Relaxed crystal structures

Au2InSn2Si3 (P63/mmc), relaxed in r2SCAN:
{"group": "P6_3/mmc", "cell": {"a": 3.609, "c": 29.52}, "sites": [["Au", "4f", "1/3", "2/3", 0.5661], ["In", "2a", 0, 0, 0], ["Sn", "4f", "1/3", "2/3", 0.1313], ["Si", "2c", "1/3", "2/3", 0.25], ["Si", "4e", 0, 0, 0.2032]]}

Au2InSn2Si3 (P-3m1), relaxed in r2SCAN:
{"group": "P-3m1", "cell": {"a": 3.882, "c": 28.075}, "sites": [["Si", "2d", "1/3", "2/3", 0.0137], ["Si", "2d", "1/3", "2/3", 0.098], ["Si", "2c", 0, 0, 0.1251], ["Sn", "2c", 0, 0, 0.2192], ["Au", "2d", "1/3", "2/3", 0.2747], ["In", "2d", "2/3", "1/3", 0.3371], ["Au", "2c", 0, 0, 0.4006], ["Sn", "2d", "1/3", "2/3", 0.4601]]}

Au2InSn2Si3 (P-3m1), relaxed in r2SCAN:
{"group": "P-3m1", "cell": {"a": 3.886, "c": 137.984}, "sites": [["Si", "2d", "1/3", "2/3", 0.0028], ["Si", "2d", "1/3", "2/3", 0.0199], ["Si", "2c", 0, 0, 0.0255], ["Si", "2c", 0, 0, 0.0426], ["Si", "2d", "2/3", "1/3", 0.0482], ["Si", "2d", "2/3", "1/3", 0.0653], ["Si", "2d", "1/3", "2/3", 0.0709], ["Si", "2d", "1/3", "2/3", 0.088], ["Si", "2c", 0, 0, 0.0936], ["Si", "2c", 0, 0, 0.1107], ["Si", "2d", "2/3", "1/3", 0.1163], ["Si", "2d", "2/3", "1/3", 0.1334], ["Si", "2d", "1/3", "2/3", 0.1389], ["Si", "2d", "1/3", "2/3", 0.1561], ["Si", "2c", 0, 0, 0.1616], ["Sn", "2c", 0, 0, 0.1807], ["Au", "2d", "1/3", "2/3", 0.192], ["In", "2d", "2/3", "1/3", 0.2049], ["Au", "2c", 0, 0, 0.2176], ["Sn", "2d", "1/3", "2/3", 0.2297], ["Sn", "2d", "2/3", "1/3", 0.2459], ["Au", "2c", 0, 0, 0.2581], ["In", "2d", "1/3", "2/3", 0.2707], ["Au", "2d", "2/3", "1/3", 0.2834], ["Sn", "2c", 0, 0, 0.2955], ["Sn", "2d", "1/3", "2/3", 0.3118], ["Au", "2d", "2/3", "1/3", 0.3239], ["In", "2c", 0, 0, 0.3366], ["Au", "2d", "1/3", "2/3", 0.3492], ["Sn", "2d", "2/3", "1/3", 0.3612], ["Sn", "2c", 0, 0, 0.3775], ["Au", "2d", "1/3", "2/3", 0.3896], ["In", "2d", "2/3", "1/3", 0.4022], ["Au", "2c", 0, 0, 0.4149], ["Sn", "2d", "1/3", "2/3", 0.4269], ["Sn", "2d", "2/3", "1/3", 0.4434], ["Au", "2c", 0, 0, 0.4553], ["In", "2d", "1/3", "2/3", 0.4675], ["Au", "2c", 0, 0, 0.4797], ["Sn", "2d", "2/3", "1/3", 0.4916]]}

Au2InSn2Si3 (P-3m1), relaxed in r2SCAN:
{"group": "P-3m1", "cell": {"a": 3.912, "c": 135.928}, "sites": [["Si", "2d", "1/3", "2/3", 0.0028], ["Si", "2d", "1/3", "2/3", 0.0202], ["Si", "2c", 0, 0, 0.0258], ["Si", "2c", 0, 0, 0.0431], ["Si", "2d", "2/3", "1/3", 0.0488], ["Si", "2d", "2/3", "1/3", 0.0661], ["Si", "2d", "1/3", "2/3", 0.0717], ["Si", "2d", "1/3", "2/3", 0.0891], ["Si", "2c", 0, 0, 0.0947], ["Si", "2c", 0, 0, 0.1121], ["Si", "2d", "2/3", "1/3", 0.1177], ["Si", "2d", "2/3", "1/3", 0.135], ["Si", "2d", "1/3", "2/3", 0.1407], ["Si", "2d", "1/3", "2/3", 0.1582], ["Si", "2d", "2/3", "1/3", 0.1638], ["Sn", "2d", "2/3", "1/3", 0.1831], ["Au", "2c", 0, 0, 0.1941], ["In", "2d", "1/3", "2/3", 0.2063], ["Au", "2c", 0, 0, 0.2183], ["Sn", "2d", "2/3", "1/3", 0.2302], ["Sn", "2d", "1/3", "2/3", 0.2472], ["Au", "2c", 0, 0, 0.2591], ["In", "2d", "2/3", "1/3", 0.2714], ["Au", "2c", 0, 0, 0.2837], ["Sn", "2d", "1/3", "2/3", 0.2957], ["Sn", "2d", "2/3", "1/3", 0.3125], ["Au", "2c", 0, 0, 0.3245], ["In", "2d", "1/3", "2/3", 0.3368], ["Au", "2c", 0, 0, 0.349], ["Sn", "2d", "2/3", "1/3", 0.361], ["Sn", "2d", "1/3", "2/3", 0.3778], ["Au", "2c", 0, 0, 0.3898], ["In", "2d", "2/3", "1/3", 0.402], ["Au", "2c", 0, 0, 0.4143], ["Sn", "2d", "1/3", "2/3", 0.4263], ["Sn", "2d", "2/3", "1/3", 0.4431], ["Au", "2c", 0, 0, 0.4551], ["In", "2d", "1/3", "2/3", 0.4673], ["Au", "2c", 0, 0, 0.4796], ["Sn", "2d", "2/3", "1/3", 0.4916]]}

Au2InSn2Si3 (P-3m1), relaxed in r2SCAN:
{"group": "P-3m1", "cell": {"a": 3.947, "c": 27.186}, "sites": [["Si", "2d", "1/3", "2/3", 0.014], ["Si", "2d", "1/3", "2/3", 0.1019], ["Si", "2d", "2/3", "1/3", 0.1295], ["Sn", "2d", "2/3", "1/3", 0.2261], ["Au", "2c", 0, 0, 0.2796], ["In", "2d", "1/3", "2/3", 0.3405], ["Au", "2c", 0, 0, 0.3992], ["Sn", "2d", "2/3", "1/3", 0.4582]]}

Au2InSn2Si3 (P3m1), relaxed in r2SCAN:
{"group": "P3m1", "cell": {"a": 4.211, "c": 12.625}, "sites": [["In", "1a", 0, 0, 0], ["Au", "1b", "1/3", "2/3", 0.1019], ["Si", "1c", "2/3", "1/3", 0.1419], ["Si", "1c", "2/3", "1/3", 0.3304], ["Au", "1a", 0, 0, 0.3968], ["Sn", "1b", "1/3", "2/3", 0.4971], ["Si", "1b", "1/3", "2/3", 0.706], ["Sn", "1a", 0, 0, 0.7755]]}

Au2InSn2Si3 (P3m1), relaxed in r2SCAN:
{"group": "P3m1", "cell": {"a": 3.916, "c": 27.5}, "sites": [["Si", "1b", "1/3", "2/3", 0.014], ["Si", "1b", "1/3", "2/3", 0.1007], ["Si", "1c", "2/3", "1/3", 0.1285], ["Sn", "1c", "2/3", "1/3", 0.2243], ["Au", "1a", 0, 0, 0.2802], ["Sn", "1b", "1/3", "2/3", 0.3413], ["Sn", "1c", "2/3", "1/3", 0.4229], ["Au", "1a", 0, 0, 0.4807], ["In", "1b", "1/3", "2/3", 0.5425], ["Au", "1a", 0, 0, 0.602], ["In", "1c", "2/3", "1/3", 0.6606], ["Au", "1a", 0, 0, 0.7225], ["Sn", "1b", "1/3", "2/3", 0.776], ["Si", "1b", "1/3", "2/3", 0.8716], ["Si", "1c", "2/3", "1/3", 0.8993], ["Si", "1c", "2/3", "1/3", 0.986]]}

Au2InSn2Si3 (R-3m), relaxed in r2SCAN:
{"group": "R-3m", "cell": {"a": 3.92, "c": 83.492}, "sites": [["Si", "6c", 0, 0, 0.6712], ["Si", "6c", 0, 0, 0.6995], ["Si", "6c", 0, 0, 0.0419], ["Sn", "6c", 0, 0, 0.0734], ["Au", "6c", 0, 0, 0.7579], ["In", "6c", 0, 0, 0.4446], ["Au", "6c", 0, 0, 0.7977], ["Sn", "6c", 0, 0, 0.151]]}

Au2InSn2Si3 (Pmma), relaxed in r2SCAN:
{"group": "Pmma", "cell": {"a": 3.798, "b": 3.997, "c": 24.442}, "sites": [["Si", "2e", 0.25, 0, 0.0282], ["Si", "2f", 0.25, 0.5, 0.0821], ["Si", "2f", 0.25, 0.5, 0.8621], ["Sn", "2e", 0.25, 0, 0.7966], ["Au", "2e", 0.25, 0, 0.2822], ["Au", "2f", 0.25, 0.5, 0.6945], ["In", "2f", 0.25, 0.5, 0.3882], ["Sn", "2e", 0.25, 0, 0.5503]]}

Au2InSn2Si3 (C2/m), relaxed in r2SCAN:
{"group": "C2/m", "cell": {"a": 67.524, "b": 3.87, "c": 5.518, "beta": 90.23}, "sites": [["Au", "4i", 0.1078, 0, 0.4703], ["Au", "4i", 0.2176, 0, 0.4956], ["Au", "4i", 0.2224, 0, 0.991], ["Au", "4i", 0.3379, 0, 0.0133], ["In", "4i", 0.2566, 0, 0.2758], ["In", "4i", 0.3023, 0, 0.7834], ["Sn", "4i", 0.1484, 0, 0.3084], ["Sn", "4i", 0.1798, 0, 0.6991], ["Sn", "4i", 0.3731, 0, 0.2493], ["Sn", "4i", 0.4005, 0, 0.8576], ["Si", "4i", 0.0145, 0, 0.6262], ["Si", "4i", 0.0435, 0, 0.3765], ["Si", "4i", 0.0727, 0, 0.6263], ["Si", "4i", 0.4313, 0, 0.1318], ["Si", "4i", 0.4582, 0, 0.8704], ["Si", "4i", 0.486, 0, 0.1253]]}
